Relaxed surfaces of Al3Os2Ge2Mn (P4/mmm)

Miller indices refer to the conventional cell with roughly a = 3.1 Å, c = 10.9 Å. A slab's termination, or an adsorbate's site, needn't be the most stable one. Unless it was free, the lattice is the bulk crystal's, which may come from another functional.

A (001) slab (6 Al, 4 Ge, 2 Mn and 4 Os atoms), relaxed in r2SCAN with the first 8 atoms held:
16
Lattice="3.1334 0 0 0 6.3536 0 0 0 23.9789" pbc="T T F"
Ge 1.567 1.588 9.881
Ge 1.567 4.765 9.881
Al 0 0 11.358
Al 0 3.177 11.358
Os 1.567 1.588 12.58
Os 1.567 4.765 12.58
Al 0 0 14.074
Al 0 3.177 14.074
Ge 1.567 1.588 6.958
Ge 1.567 4.765 6.958
Mn 0 0 8.543
Mn 0 3.177 8.543
Os 1.567 1.588 15.578
Os 1.567 4.765 15.578
Al 0 0 16.741
Al 0 3.177 16.741

A (110) slab (30 Al, 20 Ge, 10 Mn and 20 Os atoms), relaxed in r2SCAN:
80
Lattice="8.9241 0 0 0 11.0765 0 0 0 23.3033" pbc="T T F"
Ge 4.452 3.942 6.942
Ge 8.914 3.942 6.942
Ge 4.452 7.134 6.942
Ge 8.914 7.134 6.942
Al 2.261 2.594 7.077
Al 6.723 2.594 7.077
Mn 2.123 5.538 7.121
Mn 6.585 5.538 7.121
Al 2.261 8.482 7.077
Al 6.723 8.482 7.077
Al 2.278 0 7.171
Al 6.74 0 7.171
Os 0.046 1.359 7.332
Os 4.508 1.359 7.332
Os 0.046 9.718 7.332
Os 4.508 9.718 7.332
Mn 0.114 5.538 9.309
Mn 4.576 5.538 9.309
Al 0.092 2.737 9.38
Al 4.554 2.737 9.38
Ge 2.342 4.182 9.415
Ge 6.804 4.182 9.415
Ge 2.342 6.894 9.415
Ge 6.804 6.894 9.415
Al 0.092 8.339 9.38
Al 4.554 8.339 9.38
Al 0.091 0 9.527
Al 4.553 0 9.527
Os 2.317 1.516 9.455
Os 6.779 1.516 9.455
Os 2.317 9.56 9.455
Os 6.779 9.56 9.455
Al 2.323 0 11.652
Al 6.785 0 11.652
Os 0.092 1.523 11.652
Os 4.554 1.523 11.652
Al 2.323 2.737 11.652
Al 6.785 2.737 11.652
Ge 0.092 4.199 11.652
Ge 4.554 4.199 11.652
Mn 2.323 5.538 11.652
Mn 6.785 5.538 11.652
Ge 0.092 6.877 11.652
Ge 4.554 6.877 11.652
Al 2.323 8.339 11.652
Al 6.785 8.339 11.652
Os 0.092 9.553 11.652
Os 4.554 9.553 11.652
Al 0.093 0 13.777
Al 4.555 0 13.777
Os 2.329 1.516 13.848
Os 6.791 1.516 13.848
Os 2.329 9.56 13.848
Os 6.791 9.56 13.848
Al 0.092 2.737 13.923
Al 4.554 2.737 13.923
Ge 2.304 4.182 13.888
Ge 6.766 4.182 13.888
Ge 2.304 6.894 13.888
Ge 6.766 6.894 13.888
Al 0.092 8.339 13.923
Al 4.554 8.339 13.923
Mn 0.07 5.538 13.994
Mn 4.532 5.538 13.994
Os 0.138 1.359 15.971
Os 4.6 1.359 15.971
Os 0.138 9.718 15.971
Os 4.6 9.718 15.971
Al 2.369 0 16.132
Al 6.831 0 16.132
Al 2.385 2.594 16.226
Al 6.847 2.594 16.226
Mn 2.523 5.538 16.183
Mn 6.985 5.538 16.183
Al 2.385 8.482 16.226
Al 6.847 8.482 16.226
Ge 0.194 3.942 16.362
Ge 4.656 3.942 16.362
Ge 0.194 7.134 16.362
Ge 4.656 7.134 16.362
